Relaxed point defects in ScBiO3 (R3c)

Each is one defect in a periodic cell, named by the atoms that it adds and removes. Nearby atoms may have rearranged, and its site needn't be the most stable one. Unless it was free, the lattice is the bulk crystal's, which may come from another functional.

One O vacancy (Bi12O35Sc12, charge +2), loosely relaxed in r2SCAN:
59
Lattice="5.756 -6.6464 -4.8081 -2.878 8.308 -4.8081 5.756 6.6464 4.8081" pbc="T T T"
O 3.955 0.503 -8.074
O 3.318 3.242 -8.128
Bi 2.928 1.62 -6.546
O 4.748 -1.264 -5.7
O 5.197 1.495 -5.724
O 2.323 6.393 -5.654
O 4.147 4.423 -5.649
Sc 2.919 -1.699 -4.814
Sc 5.69 3.297 -4.812
Bi 5.769 0.008 -4.094
Bi 8.499 5.013 -4.147
Bi 3.003 5.134 -3.89
O 1.141 2.202 -3.426
O 0.51 4.842 -3.376
O 6.201 4.88 -3.386
O 7.084 7.919 -3.381
O 3.355 9.813 -3.372
O 7.09 -1.971 -3.341
O 3.384 -0.15 -3.334
O 6.842 2.151 -3.34
O 4.208 2.993 -3.265
O 3.964 7.072 -3.343
O 1.317 7.943 -3.318
O 3.941 -2.922 -3.205
Sc 5.852 -3.218 -2.461
Sc 2.886 1.654 -2.443
Sc 8.619 1.666 -2.392
Sc 0.023 6.606 -2.41
Sc 5.8 6.668 -2.409
Bi 2.824 -1.662 -1.689
Bi 8.748 -1.604 -1.703
Bi 0.089 3.322 -1.662
Bi 5.76 3.315 -1.685
Bi 2.838 8.344 -1.704
O 7.419 6.283 -0.975
O 5.331 8.208 -0.963
O 1.724 10.459 -0.965
O 4.429 11.267 -0.967
O 2.389 13.198 -0.968
O 7.56 0.416 -0.938
O 1.773 0.536 -0.945
O 4.457 1.304 -0.936
O 10.21 1.323 -0.934
O 2.389 3.23 -0.937
O 8.163 3.162 -0.898
O 4.713 5.485 -0.925
O 1.604 6.333 -0.932
Sc 5.744 -0.019 -0.04
Sc 0 0.053 -0.02
Sc 2.922 5.01 -0.011
Sc 5.53 9.93 0.105
Bi 8.643 1.632 0.711
Bi 2.9 1.68 0.68
Bi 5.849 6.633 0.68
O 3.981 3.795 1.436
O 7.061 4.643 1.447
O 3.435 6.499 1.534
O 4.132 9.627 1.465
Sc 5.765 3.304 2.339

One O vacancy (Bi12O35Sc12, charge +1, atomic moments summing to 0.6 μB), loosely relaxed in r2SCAN:
59
Lattice="5.756 -6.6464 -4.8081 -2.878 8.308 -4.8081 5.756 6.6464 4.8081" pbc="T T T"
O 3.936 0.507 -8.072
O 3.309 3.228 -8.114
Bi 2.871 1.637 -6.516
O 4.387 4.582 -5.751
O 4.715 -1.229 -5.696
O 5.203 1.517 -5.711
O 2.349 6.472 -5.743
Sc 5.756 -6.612 -4.813
Sc 2.902 -1.687 -4.814
Sc 5.734 3.322 -4.827
Bi 5.761 0.023 -4.087
Bi 2.848 4.914 -4.093
Bi 8.568 4.999 -4.123
O 7.093 -1.978 -3.355
O 1.117 2.182 -3.36
O 6.259 4.859 -3.352
O 7.057 7.935 -3.352
O 3.357 9.822 -3.359
O 3.956 -2.895 -3.256
O 3.359 -0.135 -3.33
O 6.846 2.138 -3.337
O 4.196 2.987 -3.312
O 0.443 4.857 -3.312
O 3.937 7.085 -3.335
O 1.289 7.967 -3.323
Sc 5.849 -3.231 -2.46
Sc 2.881 1.659 -2.418
Sc 8.629 1.652 -2.403
Sc 0.001 6.64 -2.39
Sc 5.746 6.642 -2.427
Bi 2.858 -1.665 -1.699
Bi 8.716 -1.64 -1.702
Bi 0.045 3.329 -1.656
Bi 5.766 3.311 -1.701
Bi 2.868 8.301 -1.718
O 7.388 6.289 -0.962
O 4.466 11.262 -0.954
O 7.555 0.44 -0.933
O 1.78 0.519 -0.917
O 4.451 1.306 -0.928
O 10.203 1.31 -0.925
O 2.39 3.226 -0.934
O 8.157 3.177 -0.916
O 4.714 5.476 -0.913
O 1.583 6.335 -0.913
O 5.326 8.199 -0.942
O 1.771 10.461 -0.94
O 2.407 13.181 -0.935
Sc 5.754 -0.034 -0.028
Sc 2.911 5.008 -0.021
Sc 5.613 9.936 0.091
Bi 8.635 1.64 0.706
Bi 2.907 1.672 0.695
Bi 5.824 6.625 0.689
O 3.989 3.801 1.455
O 7.063 4.631 1.455
O 3.419 6.507 1.506
O 4.166 9.612 1.475
Sc 5.773 3.3 2.367

One Sc vacancy (Bi12O36Sc11, charge -3), loosely relaxed in r2SCAN:
59
Lattice="5.756 -6.6464 -4.8081 -2.878 8.308 -4.8081 5.756 6.6464 4.8081" pbc="T T T"
O 3.438 3.334 -8.128
Bi 2.89 1.67 -6.819
O 4.669 -1.225 -5.717
O 5.312 1.513 -5.731
O 1.768 3.854 -5.743
O 4.474 4.674 -5.715
O 2.405 6.563 -5.716
Sc 5.75 3.311 -4.824
Sc 0.002 3.356 -4.796
Bi 5.731 -0.037 -4.102
Bi 2.885 4.996 -4.108
Bi 8.618 5.181 -4.129
O 4.005 -2.819 -3.372
O 3.366 -0.139 -3.358
O 4.174 2.994 -3.353
O 7.04 -1.968 -3.343
O 1.096 2.122 -3.312
O 6.81 2.142 -3.306
O 0.527 4.855 -3.346
O 6.211 4.882 -3.341
O -1.712 7.01 -3.325
O 3.954 7.096 -3.317
O 1.313 7.915 -3.331
O 6.918 7.959 -3.303
O 3.372 9.795 -3.276
Sc 5.761 -3.244 -2.395
Sc 2.92 1.648 -2.427
Sc 8.637 1.717 -2.407
Sc 0.036 6.588 -2.393
Sc 5.705 6.625 -2.368
Sc 2.842 11.594 -2.417
Bi 2.815 -1.618 -1.669
Bi 5.772 3.309 -1.68
Bi 2.832 8.321 -1.676
Bi 8.745 -1.624 -1.634
Bi -0.031 3.219 -1.649
O 1.997 0.413 -1.01
O 4.588 1.329 -1.002
O 10.166 1.496 -0.995
O 8.055 3.257 -0.968
O 1.774 10.339 -0.96
O 2.268 13.028 -0.996
O 7.608 0.498 -0.872
O 2.417 3.146 -0.891
O 4.627 5.49 -0.873
O 1.567 6.244 -0.904
O 7.279 6.274 -0.903
O 5.236 8.193 -0.863
O 4.422 11.299 -0.893
Sc 5.794 0.038 0.01
Sc 2.862 4.943 0.041
Sc 8.609 4.971 -0.016
Bi 2.714 1.527 0.674
Bi 8.842 1.59 0.684
Bi 5.751 6.668 0.75
O 3.941 3.81 1.497
O 7.048 4.631 1.502
O 3.374 6.548 1.505
O 4.213 9.649 1.497

One Bi vacancy (Bi11O36Sc12, charge -3), loosely relaxed in r2SCAN:
59
Lattice="5.756 -6.6464 -4.8081 -2.878 8.308 -4.8081 5.756 6.6464 4.8081" pbc="T T T"
Sc 2.881 1.644 -9.455
Sc 2.891 4.884 -7.224
O 4.671 -1.199 -5.719
O 5.418 1.506 -5.697
O 1.73 3.96 -5.692
O 4.455 4.647 -5.739
O 2.435 6.574 -5.718
Sc 0.051 3.308 -4.8
Sc 5.727 3.302 -4.835
Bi 5.772 0.001 -4.116
Bi 2.858 5.021 -4.11
O 6.295 -4.931 -3.617
O -1.659 6.964 -3.611
O 6.87 7.921 -3.61
O 3.992 -2.824 -3.314
O 7.068 -2.02 -3.289
O 3.365 -0.144 -3.31
O 1.096 2.132 -3.3
O 6.844 2.175 -3.302
O 4.192 2.987 -3.305
O 0.505 4.84 -3.27
O 6.194 4.883 -3.319
O 3.963 7.154 -3.285
O 1.307 7.909 -3.314
O 3.344 9.829 -3.296
Sc 2.902 1.643 -2.422
Sc 8.638 1.693 -2.402
Sc -0.108 6.671 -2.406
Sc 5.833 6.724 -2.409
Sc 2.859 11.613 -2.397
Bi 2.898 -1.689 -1.683
Bi 8.64 -1.644 -1.664
Bi 0 3.291 -1.673
Bi 5.768 3.394 -1.704
Bi 2.821 8.265 -1.696
O 1.806 0.464 -0.96
O 10.202 1.3 -0.965
O 2.378 13.15 -0.953
O 7.535 0.512 -0.906
O 4.461 1.307 -0.949
O 2.409 3.188 -0.913
O 8.173 3.218 -0.935
O 4.604 5.486 -0.908
O 1.574 6.232 -0.915
O 7.227 6.159 -0.887
O 5.275 8.179 -0.897
O 1.76 10.446 -0.936
O 4.436 11.238 -0.905
Sc 5.739 0.038 0.009
Sc 2.864 4.977 0.03
Sc 8.627 4.997 -0.004
Bi 2.777 1.648 0.689
Bi 8.692 1.584 0.705
Bi 5.764 6.62 0.686
Bi 2.921 11.693 0.702
O 3.962 3.822 1.503
O 7.072 4.61 1.517
O 3.314 6.537 1.5
O 4.202 9.63 1.498

One interstitial O atom (Bi12O37Sc12, charge -2), loosely relaxed in r2SCAN:
61
Lattice="5.756 -6.6464 -4.8081 -2.878 8.308 -4.8081 5.756 6.6464 4.8081" pbc="T T T"
O 3.376 3.126 -8.066
Sc 2.787 4.848 -7.069
O 0.648 4.276 -6.907
Bi 3.056 1.555 -6.463
O 4.536 -1.067 -5.91
O 5.235 1.62 -5.893
O 4.575 4.715 -5.704
O 2.402 6.393 -5.605
O 2.302 3.483 -5.341
Sc 0.19 3.42 -4.984
Sc 5.79 3.259 -4.827
Sc 2.86 8.245 -4.833
Bi 5.57 -0.359 -4.053
Bi 8.667 4.983 -4.038
Bi 3.08 4.925 -3.936
O 4.438 -2.262 -3.538
O 3.21 0.002 -3.527
O -1.724 7.06 -3.452
O 0.596 4.845 -3.414
O 7.029 7.935 -3.417
O 7.08 -2.064 -3.271
O 1.001 2.093 -3.297
O 6.864 2.228 -3.3
O 4.214 2.92 -3.282
O 6.101 4.86 -3.327
O 4.034 7.236 -3.341
O 1.355 7.971 -3.308
O 3.412 9.83 -3.273
Sc 0.061 6.617 -2.461
Sc 2.842 1.61 -2.423
Sc 8.609 1.655 -2.421
Sc 5.78 6.656 -2.432
Sc 2.858 11.629 -2.363
Bi 2.933 -1.896 -1.776
Bi -0.059 3.255 -1.783
Bi 8.605 -1.679 -1.68
Bi 5.752 3.311 -1.715
Bi 2.888 8.309 -1.688
O 7.463 0.422 -1.035
O 10.266 1.292 -1.021
O 4.566 5.535 -0.966
O 7.225 6.19 -0.974
O 1.767 0.529 -0.904
O 4.439 1.247 -0.938
O 2.409 3.191 -0.916
O 8.205 3.179 -0.937
O 1.476 6.179 -0.936
O 5.308 8.21 -0.897
O 1.82 10.391 -0.914
O 2.373 13.153 -0.938
O 4.365 11.371 -0.768
Sc 8.568 4.986 -0.081
Sc 2.845 4.982 0
Bi 2.854 1.656 0.677
Bi 5.68 6.685 0.679
Bi 8.599 1.542 0.755
O 7.164 4.447 1.45
O 3.369 6.566 1.406
O 4.163 9.662 1.439
O 4.001 3.822 1.479
Sc 5.749 6.619 4.777

One interstitial O atom (Bi12O37Sc12, charge -1, atomic moments summing to 0.9 μB), loosely relaxed in r2SCAN:
61
Lattice="5.756 -6.6464 -4.8081 -2.878 8.308 -4.8081 5.756 6.6464 4.8081" pbc="T T T"
O 3.393 3.138 -8.086
Sc 2.87 4.901 -7.118
O 0.799 4.18 -6.799
Bi 3.025 1.549 -6.502
O 4.556 -1.097 -5.899
O 5.208 1.579 -5.852
O 4.552 4.704 -5.705
O 2.412 6.423 -5.621
O 2.197 3.548 -5.395
Sc 0.093 3.38 -4.904
Sc 5.768 3.257 -4.827
Sc 2.867 8.276 -4.813
Bi 5.564 -0.32 -4.072
Bi 8.638 4.972 -4.058
Bi 3.055 5.003 -3.94
O 4.406 -2.289 -3.516
O 3.218 -0.019 -3.495
O 0.574 4.85 -3.393
O -1.764 7.069 -3.426
O 6.985 7.973 -3.433
O 7.098 -2.046 -3.287
O 0.995 2.097 -3.293
O 6.84 2.19 -3.309
O 4.183 2.943 -3.31
O 6.116 4.859 -3.338
O 3.991 7.181 -3.32
O 1.334 7.978 -3.315
O 3.425 9.801 -3.274
Sc 0.043 6.624 -2.458
Sc 2.837 1.627 -2.427
Sc 8.607 1.666 -2.443
Sc 5.77 6.651 -2.429
Sc 2.887 11.604 -2.377
Bi 2.959 -1.812 -1.765
Bi -0.048 3.287 -1.754
Bi 8.659 -1.692 -1.69
Bi 5.746 3.31 -1.722
Bi 2.865 8.287 -1.669
O 7.524 0.455 -0.953
O 10.248 1.303 -0.995
O 8.198 3.191 -0.983
O 4.586 5.506 -0.962
O 1.5 6.202 -0.956
O 7.249 6.212 -0.99
O 1.79 0.489 -0.91
O 4.451 1.256 -0.95
O 2.39 3.185 -0.92
O 5.277 8.179 -0.877
O 1.806 10.395 -0.918
O 2.379 13.156 -0.949
O 4.372 11.357 -0.792
Sc 8.567 4.975 -0.091
Sc 2.846 4.981 -0.009
Bi 8.627 1.554 0.688
Bi 2.865 1.651 0.678
Bi 5.684 6.662 0.678
O 3.388 6.557 1.42
O 4.167 9.658 1.438
O 4.014 3.817 1.476
O 7.219 4.401 1.46
Sc 5.758 6.622 4.767

One interstitial Sc atom (Bi12O36Sc13, charge +3), loosely relaxed in r2SCAN:
61
Lattice="5.756 -6.6464 -4.8081 -2.878 8.308 -4.8081 5.756 6.6464 4.8081" pbc="T T T"
Sc 2.852 1.68 -9.575
O 3.104 3.297 -8.074
Sc 1.293 3.002 -7.174
Bi 3.242 0.953 -6.212
O 5.351 1.575 -5.776
O 4.491 4.778 -5.755
O 4.484 -0.912 -5.709
O 2.266 6.517 -5.746
O 1.847 3.853 -5.501
Sc 5.775 3.387 -4.924
Sc -0.012 3.361 -4.582
Bi 8.627 4.988 -4.126
Bi 5.869 0.146 -4.031
Bi 3.025 4.969 -4.028
O 4.086 7.325 -3.475
O 3.265 9.929 -3.466
O 7.084 -1.859 -3.358
O 6.849 2.221 -3.429
O 4.126 2.962 -3.399
O 6.158 4.875 -3.411
O 3.317 -0.189 -3.293
O -1.683 7.053 -3.326
O 7.166 7.845 -3.334
O 1.36 7.98 -3.299
O 0.977 2.044 -3.171
O 3.849 -3.125 -3.109
O 0.629 4.764 -3.115
Sc 8.676 1.694 -2.582
Sc 5.767 6.665 -2.474
Sc 5.91 -3.109 -2.364
Sc 2.859 1.603 -2.396
Sc 0.172 6.592 -2.405
Bi 5.729 3.383 -1.806
Bi 2.934 8.399 -1.788
Bi 8.774 -1.537 -1.729
Bi 2.816 -1.723 -1.592
Bi 0.065 3.185 -1.559
O 7.28 0.496 -1.231
O 5.679 8.436 -1.139
O 10.088 1.15 -1.026
O 8.084 3.148 -0.972
O 4.635 5.6 -1.008
O 7.358 6.038 -0.973
O 1.825 10.43 -0.997
O 4.348 1.364 -0.905
O 2.322 3.234 -0.908
O 1.587 6.406 -0.865
O 4.489 11.271 -0.888
O 2.433 13.173 -0.94
O 1.746 0.549 -0.836
Sc 5.589 -0.043 -0.096
Sc 2.892 5.045 -0.046
Sc 8.65 4.822 0.126
Bi 8.206 1.5 0.366
Bi 2.855 1.72 0.705
Bi 5.843 6.543 0.682
O 3.454 6.565 1.39
O 3.969 3.88 1.455
O 7.021 4.657 1.476
O 4.167 9.709 1.501
Sc 5.723 3.351 2.382

One interstitial Sc atom (Bi12O36Sc13, charge +2, atomic moments summing to 0.9 μB), loosely relaxed in r2SCAN:
61
Lattice="5.756 -6.6464 -4.8081 -2.878 8.308 -4.8081 5.756 6.6464 4.8081" pbc="T T T"
O 3.086 3.345 -8.185
O 3.966 0.41 -7.996
Sc 1.342 2.881 -7.172
Bi 3.198 1.104 -6.03
O 5.404 1.569 -5.795
O 4.474 4.748 -5.776
O 2.297 6.545 -5.756
O 4.743 -1.194 -5.631
O 1.802 3.924 -5.545
Sc 5.772 3.382 -4.918
Sc 8.591 8.335 -4.767
Sc 2.956 -1.767 -4.715
Sc -0.014 3.361 -4.603
Bi 8.615 5.008 -4.11
Bi 5.884 0.075 -4.05
Bi 2.99 4.979 -4.04
O 6.987 7.864 -3.522
O 3.259 9.918 -3.454
O 7.087 -1.861 -3.359
O 6.865 2.231 -3.426
O 4.126 2.934 -3.419
O 6.142 4.874 -3.405
O 4.005 7.269 -3.413
O 1.316 7.968 -3.308
O 3.865 -3.047 -3.153
O 3.325 -0.213 -3.247
O 1.016 2.05 -3.22
O 0.629 4.782 -3.159
Sc 8.683 1.695 -2.579
Sc 5.745 6.667 -2.477
Sc 5.881 -3.124 -2.39
Sc 2.855 1.61 -2.386
Sc 0.098 6.574 -2.384
Bi 5.742 3.368 -1.811
Bi 2.862 8.368 -1.772
Bi 8.767 -1.546 -1.711
Bi 2.85 -1.74 -1.604
Bi 0.047 3.216 -1.55
O 7.313 0.516 -1.188
O 5.694 8.422 -1.153
O 10.097 1.197 -1.041
O 8.096 3.212 -1.016
O 4.659 5.577 -0.981
O 7.363 6.077 -0.989
O 1.797 10.454 -0.996
O 2.44 13.184 -0.952
O 4.352 1.357 -0.893
O 2.352 3.235 -0.91
O 1.635 6.414 -0.889
O 4.456 11.265 -0.879
O 1.755 0.525 -0.829
Sc 5.612 -0.024 -0.072
Sc 2.911 5.035 -0.034
Bi 8.235 1.608 0.383
Bi 2.845 1.702 0.714
Bi 5.869 6.521 0.698
O 7.03 4.633 1.447
O 3.457 6.558 1.407
O 3.97 3.88 1.471
O 4.174 9.72 1.501
Sc 5.73 3.342 2.392

One interstitial Bi atom (Bi13O36Sc12, charge +5), loosely relaxed in r2SCAN:
61
Lattice="5.756 -6.6464 -4.8081 -2.878 8.308 -4.8081 5.756 6.6464 4.8081" pbc="T T T"
Sc 2.882 1.628 -9.538
O 3.029 3.399 -8.122
Bi 1.104 3.16 -7.208
Bi 3.225 0.915 -6.175
O 5.375 1.571 -5.792
O 4.493 4.773 -5.767
O 4.526 -0.962 -5.698
O 2.223 6.43 -5.692
O 1.885 3.704 -5.376
Sc 5.789 3.371 -4.969
Sc -0.041 3.353 -4.473
Bi 8.638 4.971 -4.102
Bi 5.863 0.168 -4.028
Bi 3.103 4.984 -4.042
O 4.27 7.488 -3.634
O 6.873 2.24 -3.461
O 6.185 4.868 -3.453
O 3.242 9.954 -3.54
O 7.117 -1.803 -3.406
O 4.137 2.986 -3.413
O 3.235 -0.138 -3.345
O -1.668 7.04 -3.33
O 1.384 7.984 -3.282
O 7.283 7.813 -3.174
O 3.91 -2.939 -3.078
O 0.913 2.021 -3.115
O 0.674 4.734 -3.027
Sc 8.664 1.7 -2.598
Sc 5.795 6.604 -2.471
Sc 5.983 -3.01 -2.384
Sc 2.835 1.63 -2.436
Sc 0.163 6.603 -2.387
Bi 5.727 3.379 -1.823
Bi 8.868 -1.487 -1.734
Bi 2.89 8.402 -1.73
Bi 2.747 -1.649 -1.597
Bi 0.172 3.259 -1.476
O 7.098 0.45 -1.383
O 4.649 5.589 -1.064
O 5.631 8.405 -1.066
O 7.37 5.952 -1.016
O 1.879 10.372 -1.033
O 9.828 0.849 -0.896
O 4.286 1.362 -0.916
O 8.089 3.038 -0.904
O 2.34 3.29 -0.921
O 1.637 6.492 -0.851
O 4.569 11.263 -0.91
O 2.463 13.164 -0.948
O 1.675 0.644 -0.82
Sc 5.467 -0.092 -0.138
Sc 2.93 5.097 -0.049
Sc 8.673 4.774 0.108
Bi 8.006 1.27 0.271
Bi 2.87 1.771 0.698
Bi 5.886 6.53 0.681
O 3.999 3.889 1.435
O 3.554 6.59 1.384
O 7.035 4.651 1.481
O 4.113 9.749 1.533
Sc 5.741 3.353 2.367

One interstitial Bi atom (Bi13O36Sc12, charge +3), loosely relaxed in r2SCAN:
61
Lattice="5.756 -6.6464 -4.8081 -2.878 8.308 -4.8081 5.756 6.6464 4.8081" pbc="T T T"
O 3.116 3.267 -8.322
O 3.876 0.509 -8.143
Bi 2.743 1.66 -6.56
O 5.656 1.607 -5.879
O 2.389 6.543 -5.751
O 4.592 -1.024 -5.743
O 1.737 3.838 -5.74
O 4.406 4.673 -5.739
Sc 5.635 3.367 -4.775
Sc -0.001 3.329 -4.671
Bi 5.728 -0.136 -4.066
Bi 8.566 4.853 -4.092
Bi 2.79 5.037 -4.139
O 4.116 -2.684 -3.448
O 6.871 2.095 -3.433
O 1.247 7.801 -3.414
O 2.935 9.885 -3.379
O 7.035 -1.935 -3.335
O 3.329 -0.15 -3.299
O 1.097 2.161 -3.279
O 4.204 2.963 -3.285
O 6.318 4.764 -3.296
O 0.5 4.853 -3.349
O 4.099 7.277 -3.304
O 6.964 7.947 -3.237
Sc 8.637 1.637 -2.581
Bi 4.844 9.219 -2.564
Sc -0.165 6.572 -2.482
Sc 5.816 -3.306 -2.407
Sc 2.9 1.638 -2.425
Sc 5.765 6.404 -2.327
Bi 2.871 -1.672 -1.738
Bi 8.596 -1.589 -1.665
Bi 5.833 3.152 -1.671
Bi 0.148 3.338 -1.686
Bi 2.099 8.246 -1.449
O 8.35 3.339 -1.14
O 4.396 11.059 -1.067
O 7.575 0.602 -0.967
O 1.501 6.117 -0.95
O 2.36 13.153 -0.962
O 1.89 0.348 -0.931
O 4.44 1.309 -0.933
O 2.341 3.118 -0.904
O 7.336 6.428 -0.922
O 1.665 10.508 -0.905
O 4.775 5.311 -0.848
O 5.243 8.102 -0.75
Sc 0.114 -0.103 -0.084
Sc 8.58 5.102 -0.066
Sc 5.786 0 -0.044
Sc 2.917 4.916 -0.022
Bi 9.375 2.046 0.274
Bi 2.931 1.597 0.712
Bi 5.71 6.581 0.849
O 7.054 4.591 1.428
O 3.385 6.48 1.393
O 4.156 9.671 1.422
O 3.836 3.766 1.499
Sc 5.628 3.391 2.384
O 4.749 7.844 3.463

One interstitial Bi atom (Bi13O36Sc12, charge +4, atomic moments summing to 0.9 μB), loosely relaxed in r2SCAN:
61
Lattice="5.756 -6.6464 -4.8081 -2.878 8.308 -4.8081 5.756 6.6464 4.8081" pbc="T T T"
O 3.035 3.272 -8.334
O 3.852 0.518 -8.138
Bi 2.725 1.663 -6.548
O 5.649 1.596 -5.868
O 2.37 6.543 -5.755
O 4.593 -1.023 -5.748
O 1.742 3.828 -5.726
O 4.408 4.67 -5.744
Sc 2.835 -1.538 -4.869
Sc 5.644 3.366 -4.779
Sc 0.011 3.32 -4.65
Bi 5.749 -0.128 -4.068
Bi 8.554 4.842 -4.101
Bi 2.79 5.019 -4.142
O 4.089 -2.715 -3.453
O 6.872 2.087 -3.43
O 1.249 7.821 -3.415
O 2.997 9.886 -3.399
O 7.037 -1.94 -3.326
O 3.35 -0.152 -3.297
O 1.087 2.157 -3.261
O 4.206 2.98 -3.285
O 6.362 4.756 -3.293
O 0.499 4.859 -3.35
O 4.088 7.293 -3.284
O 6.918 7.968 -3.216
Sc 8.638 1.631 -2.582
Bi 4.83 9.21 -2.557
Sc -0.175 6.58 -2.488
Sc 5.812 -3.294 -2.397
Sc 2.897 1.647 -2.42
Sc 5.773 6.392 -2.332
Bi 2.864 -1.658 -1.738
Bi 8.595 -1.593 -1.685
Bi 5.819 3.137 -1.665
Bi 0.15 3.369 -1.672
Bi 2.09 8.233 -1.444
O 10.463 1.217 -1.286
O 8.363 3.31 -1.096
O 4.435 10.997 -1.139
O 1.503 6.122 -0.963
O 2.387 13.14 -0.964
O 1.887 0.356 -0.929
O 7.608 0.588 -0.948
O 4.444 1.308 -0.931
O 2.339 3.129 -0.909
O 4.777 5.309 -0.861
O 7.335 6.424 -0.927
O 1.678 10.499 -0.924
O 5.236 8.133 -0.784
Sc 0.121 -0.106 -0.089
Sc 5.788 -0.001 -0.06
Sc 2.915 4.924 -0.022
Bi 9.366 2.039 0.314
Bi 2.946 1.617 0.695
Bi 5.728 6.567 0.823
O 7.029 4.633 1.42
O 3.403 6.479 1.4
O 4.149 9.684 1.43
O 3.852 3.761 1.482
Sc 5.627 3.393 2.367

One interstitial Bi atom (Bi13O36Sc12, charge +2, atomic moments summing to 0.9 μB), loosely relaxed in r2SCAN:
61
Lattice="5.756 -6.6464 -4.8081 -2.878 8.308 -4.8081 5.756 6.6464 4.8081" pbc="T T T"
O 3.216 3.26 -8.259
O 3.889 0.452 -8.116
Sc 2.952 5.006 -7.142
Bi 2.763 1.616 -6.524
O 5.648 1.595 -5.857
O 4.61 -1.093 -5.702
O 1.8 3.803 -5.695
O 4.443 4.758 -5.692
O 2.346 6.512 -5.7
Sc 5.648 3.376 -4.777
Sc 0.011 3.311 -4.718
Bi 8.55 4.851 -4.085
Bi 2.813 5.045 -4.078
Bi 5.734 -0.142 -4.044
O 2.964 9.952 -3.491
O 6.869 2.149 -3.447
O 0.494 4.84 -3.367
O 4.135 7.284 -3.392
O 1.249 7.813 -3.39
O 4.09 -2.64 -3.29
O 7.028 -1.941 -3.309
O 3.341 -0.133 -3.293
O 1.094 2.097 -3.309
O 4.178 2.978 -3.325
O 6.316 4.792 -3.301
O 7.018 7.962 -3.245
Bi 4.861 9.293 -2.686
Sc 8.591 1.628 -2.547
Sc -0.142 6.547 -2.45
Sc 2.903 1.642 -2.425
Sc 5.768 6.451 -2.311
Bi 2.837 -1.666 -1.689
Bi 8.561 -1.523 -1.681
Bi 5.814 3.187 -1.656
Bi 0.108 3.292 -1.713
Bi 2.127 8.245 -1.439
O 7.446 0.482 -1.142
O 8.25 3.322 -1.099
O 4.439 11.075 -1.082
O 4.412 1.296 -0.96
O 1.5 6.121 -0.966
O 1.849 0.391 -0.903
O 2.332 3.127 -0.914
O 4.739 5.309 -0.915
O 7.37 6.396 -0.95
O 1.68 10.487 -0.932
O 2.412 13.078 -0.886
O 5.302 8.089 -0.777
Sc 5.748 -0.004 -0.072
Sc 2.957 14.821 -0.055
Sc 2.913 4.917 -0.04
Sc 8.546 5.103 -0.015
Bi 9.565 2.171 0.284
Bi 2.908 1.624 0.693
Bi 5.63 6.676 0.891
O 3.324 6.541 1.279
O 3.862 3.824 1.481
O 7.056 4.619 1.475
O 4.2 9.616 1.452
Sc 5.625 3.401 2.371
O 4.695 7.597 3.374

O in place of one Sc atom (Bi12O37Sc11, charge +1), loosely relaxed in r2SCAN:
60
Lattice="5.756 -6.6464 -4.8081 -2.878 8.308 -4.8081 5.756 6.6464 4.8081" pbc="T T T"
O 4.013 0.36 -8.127
O 3.396 3.38 -8.113
Bi 2.792 1.708 -6.853
O 4.767 -1.306 -5.673
O 5.209 1.487 -5.683
O 1.739 3.882 -5.735
O 4.454 4.66 -5.694
O 2.34 6.558 -5.651
Sc 0.014 3.304 -4.816
Sc 5.759 3.293 -4.844
Sc 2.825 8.319 -4.763
Bi 2.881 4.99 -4.093
Bi 8.659 5.218 -4.097
Bi 5.719 0.01 -4.027
O 6.861 7.945 -3.389
O 7.034 -1.901 -3.275
O 3.256 -0.111 -3.32
O 6.871 2.106 -3.345
O 1.16 2.24 -3.328
O 6.229 4.832 -3.33
O 0.494 4.886 -3.26
O 3.91 7.07 -3.323
O 3.509 9.818 -3.329
O 3.925 -2.778 -3.23
O 4.246 2.981 -3.23
O 1.329 8.026 -3.224
Sc 8.589 1.677 -2.451
Sc 5.743 -3.232 -2.363
Sc 2.916 1.703 -2.431
Sc 5.692 6.623 -2.401
Sc 2.821 11.572 -2.408
Sc 0.014 6.699 -2.341
Bi 2.825 -1.743 -1.685
Bi 0.06 3.408 -1.735
Bi 5.781 3.417 -1.695
Bi 8.664 -1.626 -1.553
Bi 2.836 8.283 -1.59
O 1.732 10.262 -1.074
O 1.508 0.445 -0.998
O 7.307 6.146 -0.981
O 2.227 12.976 -0.997
O 7.633 0.474 -0.864
O 8.398 3.08 -0.89
O 2.219 3.208 -0.871
O 4.657 5.385 -0.869
O 5.315 8.146 -0.889
O 4.454 11.304 -0.911
O 4.282 1.274 -0.841
O 1.593 6.364 -0.828
O 0.195 0.376 -0.582
Sc 8.64 4.938 -0.006
Sc 2.854 5.009 0.089
Bi 5.848 6.628 0.708
Bi 8.52 1.599 0.859
Bi 2.818 1.75 0.876
O 3.866 3.659 1.456
O 7.036 4.545 1.456
O 4.251 9.585 1.546
O 3.474 6.488 1.574
O 5.154 7.788 3.484
